Relaxed point defects in Sr2CaO3 (Fddd)

Each is one defect in a periodic cell, named by the atoms that it adds and removes. Nearby atoms may have rearranged, and its site needn't be the most stable one. Unless it was free, the lattice is the bulk crystal's, which may come from another functional.

One interstitial Ru atom (Ca12O36RuSr24, charge +2), loosely relaxed in r2SCAN:
73
Lattice="0 -10.0848 0 0 -5.0424 10.6935 -10.7011 -5.0424 0" pbc="T T T"
Ru -4.506 -12.091 0.136
O -2.849 -11.411 0.834
O -9.817 -11.296 0.84
O -9.806 -6.375 0.843
Sr -9.823 -13.881 0.882
O -6.149 -11.487 0.906
Ca -9.774 -8.838 0.897
Sr -6.215 -8.815 0.868
Ca -2.682 -8.78 0.886
O -2.625 -6.406 0.854
O -6.286 -6.283 0.853
Sr -2.557 -3.966 1.038
Ca -6.34 -3.966 1.07
O -7.955 -13.905 2.71
Sr -8.044 -11.365 2.72
Sr -0.883 -11.371 2.713
O -8.07 -8.864 2.652
O -4.378 -8.904 2.67
O -1 -8.866 2.653
Sr -8.065 -6.366 2.665
Sr -4.465 -6.369 2.679
Sr -0.848 -6.354 2.673
O -0.796 -3.81 2.72
O -4.544 -3.875 2.836
Sr -4.458 -11.41 2.93
Ca -2.66 -8.848 4.445
O -9.883 -16.448 4.472
Sr -9.816 -13.875 4.457
Ca -6.265 -13.906 4.487
O -9.738 -11.29 4.483
Ca -9.81 -8.831 4.455
Sr -6.261 -8.844 4.47
O -2.699 -6.402 4.461
O -6.22 -6.282 4.472
Sr -2.663 -3.828 4.533
O -6.292 -11.429 4.563
O -2.62 -11.324 4.559
Ca -4.465 -6.349 6.01
Sr -8.075 -16.389 6.183
O -8.045 -13.79 6.173
Ca -8.051 -11.31 6.229
Ca -0.865 -11.304 6.229
O -8.062 -8.884 6.196
O -0.924 -8.88 6.183
O -4.422 -8.761 6.205
Sr -0.84 -6.299 6.187
O -0.789 -3.696 6.187
O -4.478 -14 6.326
Sr -4.456 -11.321 6.293
O -6.311 -16.349 7.868
Sr -6.401 -13.701 7.923
O -2.589 -6.266 7.871
Sr -2.496 -13.692 7.971
O -9.729 -11.348 8.048
O -6.329 -11.268 8.034
O -2.579 -11.266 8.036
Sr -9.771 -8.829 8.02
Sr -6.269 -8.772 8.024
Sr -2.636 -8.776 7.978
O -9.883 -16.392 8.051
Sr -9.84 -13.867 8.055
Ca -4.441 -15.662 8.8
Sr -8.031 -16.393 9.79
O -4.393 -13.713 9.834
Ca -8.047 -11.334 9.812
Sr -4.454 -11.313 9.807
Ca -0.854 -11.323 9.808
Sr -0.887 -6.313 9.788
O -8.045 -13.827 9.856
O -0.939 -13.83 9.878
O -7.941 -8.883 9.911
O -0.883 -8.882 9.902
O -4.496 -8.756 9.976

One interstitial Ru atom (Ca12O36RuSr24, charge +4), loosely relaxed in r2SCAN:
73
Lattice="0 -10.0848 0 0 -5.0424 10.6935 -10.7011 -5.0424 0" pbc="T T T"
Ca -6.162 -4.078 0.525
Sr -9.851 -13.84 0.826
O -9.921 -11.263 0.793
O -2.643 -11.297 0.789
Ca -2.63 -8.779 0.835
Ca -9.86 -8.708 0.787
O -9.734 -6.314 0.828
O -6.257 -6.312 0.808
O -2.699 -6.321 0.845
Sr -2.615 -3.77 0.811
Sr -6.234 -8.792 0.889
O -6.182 -11.563 1.033
Sr -1.045 -6.325 2.65
O -7.809 -13.812 2.658
O -4.986 -13.616 2.675
Ru -6.592 -12.408 2.658
Sr -0.771 -11.337 2.687
Sr -4.023 -11.136 2.657
Sr -8.638 -10.897 2.689
O -4.374 -8.781 2.669
O -0.939 -8.822 2.668
O -8.094 -8.701 2.675
Sr -8.017 -6.312 2.653
Sr -4.479 -6.334 2.685
O -0.804 -3.797 2.678
O -6.207 -11.566 4.288
O -9.796 -16.402 4.516
Sr -9.842 -13.847 4.522
O -2.568 -11.288 4.524
Sr -6.226 -8.789 4.452
Ca -2.631 -8.78 4.501
O -6.19 -6.308 4.537
O -2.755 -6.32 4.496
Sr -2.609 -3.766 4.524
O -9.833 -11.28 4.585
Ca -9.865 -8.705 4.563
Ca -6.149 -14.155 4.81
O -8.056 -8.93 6.145
O -4.41 -8.816 6.147
O -4.449 -13.958 6.235
O -7.954 -13.83 6.186
O -0.912 -8.867 6.179
O -0.858 -3.698 6.19
Sr -8.041 -16.435 6.282
Ca -8.103 -11.363 6.323
Sr -4.391 -11.364 6.255
Ca -0.882 -11.323 6.263
Ca -4.406 -6.373 6.288
Sr -0.913 -6.297 6.254
Sr -6.233 -8.845 7.949
O -9.863 -16.397 8.045
Sr -9.809 -13.88 8.032
Sr -2.65 -13.881 8.042
O -9.711 -11.357 8.015
O -6.313 -11.365 7.956
O -2.595 -11.362 7.986
Sr -9.806 -8.829 8.006
Sr -2.649 -8.844 7.988
O -2.751 -6.323 8.022
O -6.15 -16.408 8.079
Sr -6.234 -13.889 8.084
Ca -4.361 -16.412 9.716
Sr -4.403 -11.431 9.741
Sr -8.065 -16.408 9.787
Ca -8.042 -11.392 9.756
Ca -0.889 -11.338 9.768
O -7.965 -8.9 9.843
O -0.859 -8.859 9.846
O -4.457 -8.816 9.803
Sr -0.867 -6.282 9.775
O -4.415 -13.992 9.892
O -8.06 -13.849 9.885
O -0.917 -13.785 9.855

One interstitial Ru atom (Ca12O36RuSr24, atomic moments summing to 1.8 μB), loosely relaxed in r2SCAN:
73
Lattice="0 -10.0848 0 0 -5.0424 10.6935 -10.7011 -5.0424 0" pbc="T T T"
O -6.182 -11.4 0.835
O -2.664 -11.426 0.796
O -9.806 -11.344 0.839
O -9.593 -6.504 0.813
O -6.176 -6.304 0.849
O -2.678 -6.172 0.804
Sr -9.626 -13.929 0.881
Ru -1.664 -9.503 0.931
Ca -9.815 -8.891 0.891
Sr -6.439 -8.867 0.877
Ca -3.576 -8.197 0.895
Ca -6.181 -3.754 0.897
Sr -2.655 -3.772 0.881
Sr -4.397 -11.283 2.63
Sr -0.897 -6.374 2.61
O -7.861 -13.901 2.687
Sr -8.004 -11.38 2.714
O -8.125 -8.867 2.696
Sr -7.983 -6.337 2.675
O -0.78 -3.854 2.68
O -4.527 -3.721 2.695
Sr -0.766 -11.46 2.752
O -0.784 -8.879 2.799
O -4.56 -8.765 2.804
Sr -4.514 -6.164 2.821
Ca -2.651 -8.851 4.445
O -9.787 -16.484 4.538
Sr -9.764 -13.89 4.496
Ca -6.224 -13.831 4.473
O -6.253 -11.413 4.513
O -9.752 -11.312 4.507
O -2.599 -11.304 4.493
Ca -9.79 -8.88 4.461
Sr -6.254 -8.842 4.511
O -2.692 -6.389 4.495
Sr -2.635 -3.793 4.473
O -6.195 -6.227 4.557
Sr -8.007 -16.4 6.237
O -4.448 -13.938 6.182
O -7.97 -13.816 6.175
Ca -8.01 -11.361 6.241
Sr -4.42 -11.366 6.203
O -8.06 -8.897 6.191
O -0.917 -8.9 6.19
O -4.381 -8.787 6.197
Sr -0.872 -6.318 6.213
O -0.844 -3.743 6.191
Ca -0.871 -11.373 6.258
Ca -4.433 -6.306 6.267
O -9.867 -16.41 8.013
O -6.14 -16.403 8.01
Sr -9.794 -13.907 8.022
Sr -6.248 -13.878 7.955
O -9.671 -11.383 7.993
O -2.58 -11.368 8.03
O -6.308 -11.334 7.976
Sr -9.772 -8.852 7.979
Sr -6.226 -8.805 8
Sr -2.638 -8.828 7.997
O -2.722 -6.315 8.019
Sr -2.65 -13.894 8.104
O -4.6 -13.9 9.733
Sr -4.522 -11.194 9.687
Sr -8.012 -16.427 9.791
Ca -4.43 -16.368 9.782
O -8.078 -13.868 9.813
O -0.75 -13.851 9.756
Ca -7.986 -11.38 9.775
Ca -0.87 -11.381 9.813
O -7.897 -8.921 9.835
O -0.817 -8.941 9.847
O -4.493 -8.727 9.831
Sr -0.763 -6.41 9.775

One interstitial Ru atom (Ca12O36RuSr24, charge -2), loosely relaxed in r2SCAN:
73
Lattice="0 -10.0848 0 0 -5.0424 10.6935 -10.7011 -5.0424 0" pbc="T T T"
Ru -1.862 -9.816 0.225
O -9.602 -6.501 0.801
O -2.64 -6.207 0.846
Sr -9.876 -13.928 0.876
O -2.709 -11.637 0.884
O -6.184 -11.375 0.86
O -9.801 -11.319 0.87
Ca -9.814 -8.875 0.92
Sr -6.387 -8.827 0.888
O -6.228 -6.235 0.869
Ca -6.231 -3.75 0.909
Sr -2.661 -3.837 0.917
Ca -3.357 -8.283 1.03
Sr -4.384 -11.292 2.63
Sr -0.894 -11.277 2.614
Sr -0.871 -6.346 2.649
O -7.904 -13.891 2.703
Sr -8.014 -11.384 2.704
O -8.118 -8.853 2.704
Sr -8.027 -6.311 2.663
O -4.558 -3.75 2.725
O -0.771 -3.8 2.706
Sr -4.528 -6.191 2.803
O -4.539 -8.787 2.857
O -0.846 -8.733 3.014
Ca -9.808 -8.819 4.433
O -9.807 -16.453 4.516
Sr -9.756 -13.883 4.521
Ca -6.223 -13.834 4.472
O -6.255 -11.425 4.517
O -9.717 -11.268 4.522
O -2.612 -11.282 4.524
Sr -6.247 -8.849 4.51
Ca -2.634 -8.834 4.484
O -2.716 -6.337 4.494
O -6.209 -6.236 4.533
Sr -2.632 -3.753 4.481
Sr -7.992 -16.391 6.224
O -4.481 -13.943 6.179
O -7.943 -13.802 6.203
Sr -4.423 -11.381 6.23
Ca -0.863 -11.379 6.247
Ca -7.985 -11.344 6.239
O -8.015 -8.866 6.176
O -4.408 -8.803 6.225
Sr -0.869 -6.315 6.182
O -0.819 -3.747 6.166
O -0.899 -8.906 6.263
Ca -4.426 -6.304 6.266
O -9.603 -11.367 7.939
Sr -9.728 -8.833 7.942
O -2.732 -6.393 7.879
O -9.808 -16.386 7.969
O -6.146 -16.382 8.008
Sr -9.764 -13.928 8.025
Sr -6.231 -13.874 7.99
O -2.591 -11.373 8.019
O -6.296 -11.31 7.996
Sr -2.658 -8.859 8.014
Sr -6.206 -8.785 8.044
Sr -2.628 -13.927 8.18
O -0.617 -13.685 9.614
Sr -0.688 -6.618 9.62
Sr -4.497 -11.262 9.75
Sr -8.01 -16.439 9.823
Ca -4.314 -16.346 9.845
O -8.081 -13.865 9.841
O -4.681 -13.752 9.815
Ca -0.883 -11.414 9.82
Ca -7.979 -11.343 9.797
O -0.811 -9.048 9.868
O -7.921 -8.909 9.871
O -4.497 -8.754 9.852

One interstitial Ru atom (Ca12O36RuSr24, charge -1, atomic moments summing to 0.9 μB), loosely relaxed in r2SCAN:
73
Lattice="0 -10.0848 0 0 -5.0424 10.6935 -10.7011 -5.0424 0" pbc="T T T"
Ru -3.502 -2.655 0.306
O -9.783 -6.4 0.837
O -6.328 -6.207 0.846
Sr -9.844 -13.91 0.884
O -9.917 -11.301 0.86
O -6.402 -11.273 0.877
Ca -9.625 -8.8 0.871
Sr -6.199 -8.782 0.9
Ca -2.674 -8.795 0.934
O -2.705 -6.553 0.88
Ca -6.244 -3.73 0.938
O -2.636 -11.008 0.96
Sr -1.869 -4.391 0.979
Sr -4.513 -11.377 2.641
O -8.03 -13.849 2.682
Sr -0.933 -11.408 2.692
Sr -8.054 -11.334 2.719
O -0.953 -8.855 2.729
O -8.072 -8.794 2.674
O -4.413 -8.824 2.729
Sr -8.039 -6.276 2.674
Sr -4.49 -6.272 2.684
Sr -0.828 -6.437 2.802
O -4.733 -3.837 2.877
O -0.668 -3.813 2.898
Sr -2.73 -3.756 4.442
O -9.869 -16.426 4.524
Sr -9.827 -13.907 4.49
Ca -6.294 -13.847 4.488
O -6.326 -11.38 4.546
O -2.664 -11.28 4.538
Ca -9.801 -8.807 4.506
Sr -6.249 -8.819 4.469
Ca -2.707 -8.847 4.481
O -2.723 -6.351 4.481
O -6.245 -6.271 4.513
O -9.783 -11.314 4.562
Sr -8.054 -16.399 6.217
O -4.522 -13.886 6.211
O -8.007 -13.811 6.182
Ca -8.051 -11.332 6.235
Sr -4.478 -11.31 6.243
Ca -0.924 -11.324 6.233
O -8.089 -8.892 6.189
O -0.957 -8.857 6.206
O -4.431 -8.746 6.205
Ca -4.481 -6.284 6.182
O -0.885 -3.698 6.202
Sr -0.936 -6.288 6.254
O -6.278 -16.349 7.949
O -2.823 -6.2 7.88
O -9.904 -16.436 7.987
Sr -9.772 -13.866 7.984
Sr -6.293 -13.786 7.972
Sr -2.683 -13.82 8.02
O -9.759 -11.364 8.014
O -6.362 -11.317 8.017
O -2.596 -11.302 8.042
Sr -9.833 -8.876 7.997
Sr -6.311 -8.812 8.001
Sr -2.705 -8.758 8.113
Ca -4.645 -16.102 9.534
Ca -0.817 -11.443 9.679
Sr -8.074 -16.386 9.815
O -4.471 -13.821 9.798
O -0.918 -13.824 9.82
Ca -8.035 -11.313 9.794
O -0.584 -8.998 9.764
O -4.724 -8.825 9.762
Sr -0.973 -6.371 9.841
O -8.021 -13.78 9.862
Sr -4.457 -11.286 9.856
O -8.05 -8.867 9.854

One interstitial Ru atom (Ca12O36RuSr24, charge +1, atomic moments summing to 2.7 μB), loosely relaxed in r2SCAN:
73
Lattice="0 -10.0848 0 0 -5.0424 10.6935 -10.7011 -5.0424 0" pbc="T T T"
Ru -4.177 -2.111 0.074
O -9.831 -11.302 0.838
O -9.803 -6.381 0.834
Sr -9.835 -13.892 0.887
O -6.199 -11.502 0.939
Sr -6.197 -8.884 0.873
Ca -9.757 -8.839 0.9
Ca -2.681 -8.805 0.908
O -2.62 -6.431 0.853
O -6.302 -6.289 0.853
O -2.701 -11.203 0.979
Ca -6.339 -3.889 1
Sr -2.481 -4.045 1.054
O -7.967 -13.902 2.703
Sr -8.026 -11.365 2.707
Sr -0.883 -11.36 2.726
O -4.392 -8.861 2.7
O -8.077 -8.85 2.659
O -0.977 -8.845 2.688
Sr -0.84 -6.363 2.688
Sr -8.05 -6.347 2.656
Sr -4.481 -6.348 2.66
O -0.771 -3.809 2.738
O -4.539 -3.855 2.821
Sr -4.488 -11.377 2.851
O -2.701 -6.385 4.446
O -9.867 -16.439 4.493
Sr -9.813 -13.877 4.465
Ca -6.264 -13.902 4.472
O -9.746 -11.29 4.491
Ca -9.806 -8.827 4.457
Sr -6.267 -8.842 4.469
Ca -2.667 -8.843 4.456
O -6.223 -6.276 4.474
Sr -2.671 -3.806 4.52
O -6.294 -11.425 4.57
O -2.637 -11.311 4.563
Ca -4.447 -6.336 6.005
Sr -8.076 -16.385 6.198
O -8.044 -13.787 6.173
Ca -8.056 -11.308 6.226
Ca -0.874 -11.297 6.236
O -8.075 -8.882 6.186
O -0.935 -8.874 6.202
O -4.429 -8.747 6.208
Sr -0.844 -6.301 6.193
O -0.804 -3.688 6.182
O -4.498 -13.976 6.31
Sr -4.461 -11.307 6.282
O -2.637 -6.213 7.794
O -6.319 -16.355 7.873
Sr -6.413 -13.709 7.926
O -9.893 -16.398 8.046
Sr -2.511 -13.697 7.969
O -9.745 -11.358 8.045
O -6.35 -11.287 8.015
O -2.579 -11.264 8.026
Sr -9.781 -8.836 8.016
Sr -6.289 -8.789 8.033
Sr -2.674 -8.758 8.026
Sr -9.841 -13.877 8.062
Ca -4.477 -15.689 8.826
Sr -7.99 -16.409 9.817
O -4.402 -13.741 9.82
Ca -8.05 -11.34 9.819
Sr -4.473 -11.336 9.813
Ca -0.847 -11.345 9.804
Sr -0.93 -6.317 9.807
O -8.046 -13.828 9.863
O -0.935 -13.828 9.862
O -7.997 -8.893 9.891
O -4.622 -8.884 9.905
O -0.859 -8.899 9.902

One interstitial Ru atom (Ca12O36RuSr24, charge +3, atomic moments summing to 0.9 μB), relaxed in r2SCAN:
73
Lattice="0 -10.0848 0 0 -5.0424 10.6935 -10.7011 -5.0424 0" pbc="T T T"
Ru -4.425 -12.031 0.133
O -6.084 -11.536 0.838
O -2.866 -11.348 0.756
Sr -9.831 -13.883 0.893
O -9.816 -11.294 0.85
Ca -9.77 -8.837 0.904
Sr -6.22 -8.805 0.862
Ca -2.676 -8.741 0.888
O -9.809 -6.376 0.853
O -2.625 -6.391 0.853
O -6.284 -6.288 0.852
Sr -2.526 -4.002 1.048
Ca -6.388 -3.994 1.064
O -8.062 -8.874 2.649
O -1.01 -8.88 2.65
O -7.956 -13.903 2.713
Sr -8.053 -11.367 2.73
Sr -0.862 -11.381 2.741
O -4.383 -8.921 2.658
Sr -8.071 -6.374 2.677
Sr -4.464 -6.37 2.672
Sr -0.843 -6.367 2.689
O -0.808 -3.814 2.724
O -4.546 -3.843 2.781
Sr -4.472 -11.398 2.986
Ca -2.652 -8.853 4.441
O -9.874 -16.45 4.479
Sr -9.821 -13.877 4.46
Ca -6.278 -13.918 4.491
O -9.737 -11.29 4.481
Ca -9.81 -8.833 4.461
Sr -6.272 -8.849 4.469
O -2.704 -6.404 4.457
O -6.216 -6.283 4.466
Sr -2.668 -3.834 4.54
O -6.286 -11.443 4.571
O -2.634 -11.333 4.562
Ca -4.461 -6.393 5.983
Sr -8.07 -16.386 6.192
O -8.049 -13.792 6.168
Ca -8.059 -11.31 6.226
Ca -0.856 -11.309 6.227
O -8.063 -8.883 6.193
O -0.931 -8.886 6.185
O -4.427 -8.779 6.205
Sr -0.841 -6.303 6.188
O -0.79 -3.7 6.183
Sr -4.458 -11.331 6.322
O -4.473 -14.054 6.39
O -6.319 -16.369 7.913
Sr -6.451 -13.683 7.935
O -2.582 -6.277 7.898
Sr -9.848 -13.87 8.048
Sr -2.448 -13.67 7.984
O -9.718 -11.35 8.042
O -6.326 -11.265 8.046
O -2.582 -11.258 8.046
Sr -9.764 -8.827 8.015
Sr -6.292 -8.778 8.007
Sr -2.628 -8.773 7.969
O -9.891 -16.392 8.05
Ca -4.445 -15.572 8.665
Sr -8.052 -16.397 9.778
O -4.39 -13.723 9.843
Ca -8.047 -11.337 9.818
Sr -4.455 -11.324 9.808
Ca -0.848 -11.326 9.812
Sr -0.841 -6.313 9.759
O -8.06 -13.832 9.864
O -0.931 -13.831 9.889
O -7.943 -8.889 9.92
O -0.897 -8.876 9.907
O -4.538 -8.657 10.003
